Relaxed crystal structures

ZnGeS2 (P3m1), relaxed in r2SCAN:
{"group": "P3m1", "cell": {"a": 3.791, "c": 6.647}, "sites": [["S", "1a", 0, 0, 0], ["Zn", "1b", "1/3", "2/3", 0.1177], ["S", "1b", "1/3", "2/3", 0.4759], ["Ge", "1c", "2/3", "1/3", 0.6652]]}

Zn3As2S6 (I-43m), relaxed in r2SCAN:
{"group": "I-43m", "cell": {"a": 10.136}, "sites": [["Zn", "12d", 0.25, 0.5, 0], ["As", "8c", 0.2637, 0.2637, 0.2637], ["S", "24g", 0.1166, 0.1166, 0.3516]]}

Zn5As2S10 (C222), relaxed in r2SCAN:
{"group": "C222", "cell": {"a": 5.544, "b": 24.751, "c": 5.356}, "sites": [["Zn", "2a", 0, 0, 0], ["Zn", "4g", 0, 0.1948, 0], ["Zn", "4h", 0, 0.3024, 0.5], ["As", "4h", 0, 0.0937, 0.5], ["S", "8l", 0.2466, 0.0529, 0.2592], ["S", "8l", 0.2466, 0.1434, 0.7423], ["S", "4k", 0.25, 0.25, 0.2408]]}

Zn5As2S10 (C2), relaxed in r2SCAN:
{"group": "C2", "cell": {"a": 5.473, "b": 24.568, "c": 5.455, "beta": 90.02}, "sites": [["Zn", "2a", 0, 0, 0], ["Zn", "2a", 0, 0.1968, 0], ["Zn", "2a", 0, 0.8057, 0], ["Zn", "2b", 0, 0.3021, 0.5], ["Zn", "2b", 0, 0.6951, 0.5], ["As", "2b", 0, 0.093, 0.5], ["As", "2a", 0, 0.4068, 0], ["S", "4c", 0.2465, 0.0487, 0.274], ["S", "4c", 0.2448, 0.1427, 0.7459], ["S", "4c", 0.2727, 0.951, 0.7541], ["S", "4c", 0.7423, 0.8571, 0.7515], ["S", "4c", 0.2582, 0.25, 0.2489]]}

Zn3WS4 (P-43m), relaxed in r2SCAN:
{"group": "P-43m", "cell": {"a": 5.419}, "sites": [["W", "1a", 0, 0, 0], ["Zn", "3c", 0, 0.5, 0.5], ["S", "4e", 0.2486, 0.2486, 0.2486]]}

Zn4SnS6 (C222), relaxed in r2SCAN:
{"group": "C222", "cell": {"a": 5.403, "b": 16.072, "c": 5.414}, "sites": [["Sn", "2a", 0, 0, 0], ["Zn", "4h", 0, 0.1657, 0.5], ["Zn", "4g", 0, 0.3329, 0], ["S", "8l", 0.2641, 0.0826, 0.2627], ["S", "4k", 0.25, 0.25, 0.747]]}

Zn4SnS6 (C222), relaxed in HSEsol:
{"group": "C222", "cell": {"a": 5.371, "b": 15.926, "c": 5.383}, "sites": [["Sn", "2a", 0, 0, 0], ["Zn", "4h", 0, 0.1652, 0.5], ["Zn", "4g", 0, 0.3333, 0], ["S", "8l", 0.2647, 0.0817, 0.2632], ["S", "4k", 0.25, 0.25, 0.747]]}

ZnSeS2 (Ama2), relaxed in r2SCAN:
{"group": "Ama2", "cell": {"a": 11.923, "b": 5.586, "c": 5.603}, "sites": [["Zn", "4a", 0, 0, 0], ["S", "8c", 0.1033, 0.2791, 0.2178], ["Se", "4b", 0.25, 0.0934, 0.3945]]}
